Relaxed structures from a DFT study of these cases, among others:
- the reaction LaI* + F* + HI(g) → LaI2* + HF(g) at a top La atom (originally bonded to 9 F) on LaF3(0001)
- the reaction LaI2* + F* → La vacancy + LaFI2(g) at a top La atom (originally bonded to 9 F) on LaF3(0001)
- the reaction La* + 3 F* → La vacancy + LaF3(g) at a top La atom (originally bonded to 9 F) on LaF3(0001)
- the reaction La* + 3 F* + 2 HI(g) → La vacancy + LaFI2(g) + 2 HF(g) at a top La atom (originally bonded to 9 F) on LaF3(0001)
- the etch reaction LaF3(s) + 2 HI(g) → LaFI2(g) + 2 HF(g) of bulk LaF3 (P-3c1)
- the reaction LaI* + F* + SiI4(g) → LaI2* + SiFI3(g) at a top La atom (originally bonded to 9 F) on LaF3(0001)
- the reaction La* + 3 F* + 2 SiI4(g) → La vacancy + LaFI2(g) + 2 SiFI3(g) at a top La atom (originally bonded to 9 F) on LaF3(0001)
- a top La atom (originally bonded to 9 F) carrying 1 I (the surface has 1 F fewer) on LaF3(0001)

They can include metastable forms and reference structures, such as a clean host or a free molecule. Learned potentials proposed many of the starting structures, and made any amorphous part.

A slab (79 F, 2 I and 27 La atoms), relaxed in r2SCAN+rVV10 with the first 24 atoms held:
108
Lattice="12.3864 0 0 6.1932 10.727 0 0 0 30" pbc="T T F"
F 9.851 0.834 6.003
F 6.738 0.966 6.004
F 1.99 1.778 6.003
F 3.66 4.408 6.004
F 12.938 4.535 6
F 8.18 5.353 6.004
F 9.845 7.982 6
F 6.738 8.114 6.003
F 14.376 8.937 6
F 10.323 3.577 6.57
F 16.513 7.152 6.57
F 10.322 10.725 6.57
F 0 0 7.025
F 6.193 3.575 7.03
F 12.386 7.151 7.018
La 8.314 2.275 7.205
La 4.007 2.389 7.205
La 12.455 2.486 7.204
La 14.505 5.848 7.205
La 10.198 5.968 7.205
La 6.259 6.062 7.205
La 8.312 9.424 7.204
La 16.392 9.543 7.204
La 12.455 9.638 7.205
F 14.45 3.578 8.005
F 8.26 7.154 8.014
F 14.45 10.72 8.009
F 2.257 0.897 8.424
F 5.845 1.167 8.436
F 10.479 1.508 8.401
F 8.471 4.469 8.417
F 12.024 4.719 8.415
F 4.275 5.087 8.389
F 14.653 8.055 8.407
F 5.847 8.326 8.396
F 10.473 8.674 8.405
F 8.163 2.101 9.613
F 12.658 2.382 9.617
F 3.929 2.617 9.612
F 14.296 5.719 9.595
F 6.471 5.986 9.585
F 10.214 6.2 9.597
F 8.134 9.303 9.633
F 12.659 9.526 9.632
F 16.375 9.769 9.615
F 4.135 7.144 10.343
F 4.14 0.028 10.378
F 10.307 3.561 10.438
F 6.176 3.567 10.678
La 10.298 1.204 10.826
La 12.372 4.725 10.846
La 4.085 4.783 10.787
La 8.278 4.785 10.837
La 6.193 8.277 10.807
La 10.292 8.386 10.825
La 14.506 8.356 10.827
La 2.106 1.221 10.874
La 6.213 1.158 10.878
F 12.394 7.168 10.91
F 6.21 10.703 10.856
F 8.283 7.16 11.194
F 14.438 3.583 11.277
F 14.444 10.699 11.294
F 5.916 5.893 12.036
F 14.641 6.209 12.028
F 4.305 2.124 12.102
F 12.133 2.37 12.085
F 8.25 2.628 12.089
F 10.461 5.696 12.055
F 16.662 9.219 12.087
F 12.015 9.617 12.118
F 8.546 9.855 12.15
F 9.982 0.86 13.162
F 3.836 4.514 13.167
F 8.182 5.237 13.204
F 6.752 8.141 13.15
F 12.677 4.812 13.292
F 10.179 8.057 13.287
F 14.242 8.52 13.28
F 6.471 1.074 13.415
F 2.016 1.653 13.37
F 10.289 3.492 13.683
F 4.25 7.176 13.726
F 4.071 0.133 14.128
F 6.234 10.694 14.149
F 6.222 3.611 14.226
La 6.236 6.043 14.445
La 14.62 6.058 14.419
La 8.354 2.285 14.503
La 4.058 2.527 14.486
La 12.338 2.46 14.506
La 10.302 5.781 14.463
La 8.33 9.4 14.528
La 12.265 9.539 14.494
La 16.515 9.5 14.49
F 12.415 7.112 14.776
F 14.431 10.573 15.006
F 14.421 3.741 15.051
F 8.334 7.076 15.166
F 5.944 8.308 15.545
F 10.441 1.415 15.563
F 8.615 4.372 15.586
F 4.318 5.147 15.557
F 11.706 4.411 15.733
F 15.105 7.953 15.717
F 10.394 8.805 15.716
I 1.891 0.959 16.857
I 6.036 1.383 16.868

A slab (79 F, 2 I and 27 La atoms), relaxed in r2SCAN+rVV10 with the first 24 atoms held:
108
Lattice="12.3864 0 0 6.1932 10.727 0 0 0 30" pbc="T T F"
F 9.851 0.834 6.003
F 6.738 0.966 6.004
F 1.99 1.778 6.003
F 3.66 4.408 6.004
F 12.938 4.535 6
F 8.18 5.353 6.004
F 9.845 7.982 6
F 6.738 8.114 6.003
F 14.376 8.937 6
F 10.323 3.577 6.57
F 16.513 7.152 6.57
F 10.322 10.725 6.57
F 0 0 7.025
F 6.193 3.575 7.03
F 12.386 7.151 7.018
La 8.314 2.275 7.205
La 4.007 2.389 7.205
La 12.455 2.486 7.204
La 14.505 5.848 7.205
La 10.198 5.968 7.205
La 6.259 6.062 7.205
La 8.312 9.424 7.204
La 16.392 9.543 7.204
La 12.455 9.638 7.205
F 8.254 0.003 8.005
F 2.07 3.574 8.008
F 8.253 7.147 8.01
F 2.255 0.902 8.429
F 5.84 1.167 8.436
F 10.473 1.524 8.417
F 8.475 4.464 8.423
F 12.034 4.743 8.4
F 4.28 5.087 8.39
F 14.629 8.057 8.386
F 5.843 8.317 8.399
F 10.49 8.647 8.4
F 8.137 2.143 9.635
F 12.656 2.439 9.611
F 3.981 2.616 9.629
F 14.337 5.716 9.593
F 6.459 5.948 9.606
F 10.176 6.165 9.61
F 8.168 9.259 9.603
F 12.656 9.575 9.64
F 16.325 9.764 9.593
F 4.118 0 10.398
F 16.522 7.168 10.351
F 10.334 3.559 10.502
F 6.203 10.702 10.638
F 12.401 7.175 10.724
La 10.301 1.19 10.845
F 6.168 3.567 10.841
La 12.396 4.748 10.822
La 4.089 4.809 10.796
La 6.214 8.288 10.797
La 10.291 8.356 10.823
La 14.498 8.374 10.794
La 6.191 1.143 10.887
La 2.083 1.228 10.855
La 8.292 4.77 10.859
F 2.083 3.57 11.229
F 8.257 7.141 11.203
F 8.249 0.01 11.268
F 14.597 6.247 12.045
F 16.74 9.308 12.046
F 4.272 2.01 12.141
F 12.188 2.202 12.095
F 8.318 2.651 12.133
F 10.537 5.759 12.09
F 5.852 5.963 12.074
F 8.379 9.861 12.09
F 11.986 9.564 12.16
F 12.901 4.519 13.149
F 14.385 8.831 13.146
F 10.02 0.916 13.235
F 3.817 4.444 13.179
F 8.162 5.28 13.23
F 9.876 8.079 13.21
F 6.607 8.206 13.212
F 2.046 1.481 13.449
F 6.49 1.075 13.456
F 10.369 3.619 13.754
F 16.46 7.153 13.784
F 12.424 7.104 13.944
F 18.549 10.691 14.249
F 6.224 3.633 14.295
F 10.343 10.703 14.286
La 14.487 5.889 14.437
La 16.452 9.465 14.427
La 4.125 2.42 14.498
La 8.404 2.388 14.543
La 12.362 2.483 14.504
La 10.259 5.977 14.505
La 6.143 6.07 14.47
La 8.279 9.467 14.455
La 12.468 9.466 14.537
F 2.109 3.586 15.108
F 14.541 10.686 15.105
F 8.196 7.194 15.206
F 12.095 4.83 15.539
F 14.474 8.013 15.548
F 8.671 4.474 15.639
F 4.253 5.173 15.587
F 5.672 8.216 15.624
F 10.711 8.271 15.605
F 10.466 1.723 15.665
I 1.919 0.857 16.908
I 6.079 1.386 16.918

A slab (79 F, 2 I and 27 La atoms), relaxed in r2SCAN+rVV10 with the first 24 atoms held:
108
Lattice="12.3864 0 0 6.1932 10.727 0 0 0 30" pbc="T T F"
F 9.851 0.834 6.003
F 6.738 0.966 6.004
F 1.99 1.778 6.003
F 3.66 4.408 6.004
F 12.938 4.535 6
F 8.18 5.353 6.004
F 9.845 7.982 6
F 6.738 8.114 6.003
F 14.376 8.937 6
F 10.323 3.577 6.57
F 16.513 7.152 6.57
F 10.322 10.725 6.57
F 0 0 7.025
F 6.193 3.575 7.03
F 12.386 7.151 7.018
La 8.314 2.275 7.205
La 4.007 2.389 7.205
La 12.455 2.486 7.204
La 14.505 5.848 7.205
La 10.198 5.968 7.205
La 6.259 6.062 7.205
La 8.312 9.424 7.204
La 16.392 9.543 7.204
La 12.455 9.638 7.205
F 14.45 3.578 8.007
F 8.26 7.155 8.015
F 14.45 10.72 8.01
F 2.258 0.897 8.424
F 5.846 1.166 8.436
F 10.478 1.509 8.401
F 8.472 4.47 8.416
F 12.024 4.717 8.414
F 4.275 5.088 8.388
F 14.654 8.056 8.406
F 5.848 8.324 8.396
F 10.471 8.675 8.405
F 8.16 2.104 9.613
F 12.656 2.377 9.617
F 3.935 2.618 9.611
F 14.294 5.721 9.592
F 6.471 5.982 9.586
F 10.214 6.201 9.597
F 8.131 9.306 9.635
F 12.66 9.524 9.63
F 16.379 9.772 9.615
F 4.134 7.144 10.34
F 4.14 0.028 10.374
F 10.308 3.562 10.434
F 6.177 3.568 10.693
La 10.298 1.206 10.827
La 12.372 4.725 10.846
La 4.085 4.783 10.786
La 8.279 4.786 10.836
La 6.192 8.276 10.808
La 10.293 8.387 10.825
La 14.505 8.355 10.827
La 2.106 1.219 10.874
La 6.211 1.158 10.878
F 12.394 7.168 10.912
F 6.209 10.702 10.87
F 8.283 7.161 11.195
F 14.438 3.581 11.273
F 14.445 10.7 11.294
F 5.914 5.9 12.037
F 14.639 6.205 12.025
F 4.301 2.118 12.102
F 12.133 2.375 12.085
F 8.259 2.626 12.088
F 10.461 5.694 12.054
F 16.657 9.212 12.088
F 12.016 9.618 12.115
F 8.551 9.852 12.151
F 9.992 0.859 13.164
F 3.833 4.51 13.162
F 8.182 5.239 13.2
F 6.747 8.147 13.154
F 12.677 4.813 13.291
F 10.184 8.057 13.286
F 14.238 8.514 13.277
F 6.471 1.075 13.411
F 2.014 1.646 13.371
F 10.289 3.492 13.685
F 4.246 7.169 13.728
F 4.075 0.133 14.126
F 6.224 3.61 14.219
F 6.234 10.69 14.167
La 6.238 6.041 14.447
La 14.618 6.054 14.417
La 8.356 2.285 14.503
La 4.06 2.528 14.489
La 12.336 2.456 14.507
La 10.302 5.781 14.463
La 8.334 9.404 14.527
La 12.267 9.537 14.492
La 16.514 9.492 14.49
F 12.414 7.109 14.776
F 14.417 3.739 15.047
F 14.434 10.571 14.999
F 8.335 7.081 15.163
F 10.437 1.422 15.568
F 8.607 4.377 15.582
F 4.32 5.131 15.552
F 5.934 8.295 15.552
F 11.706 4.411 15.733
F 15.097 7.95 15.715
F 10.395 8.805 15.715
I 1.907 0.965 16.86
I 6.042 1.384 16.867

A molecule (1 F, 2 I and 1 La atoms), relaxed in r2SCAN+rVV10:
4
pbc="F F F"
La 0.385 -0.135 0.083
F 0.996 0.656 1.878
I 0.286 1.775 -2.21
I -1.668 -2.296 0.249
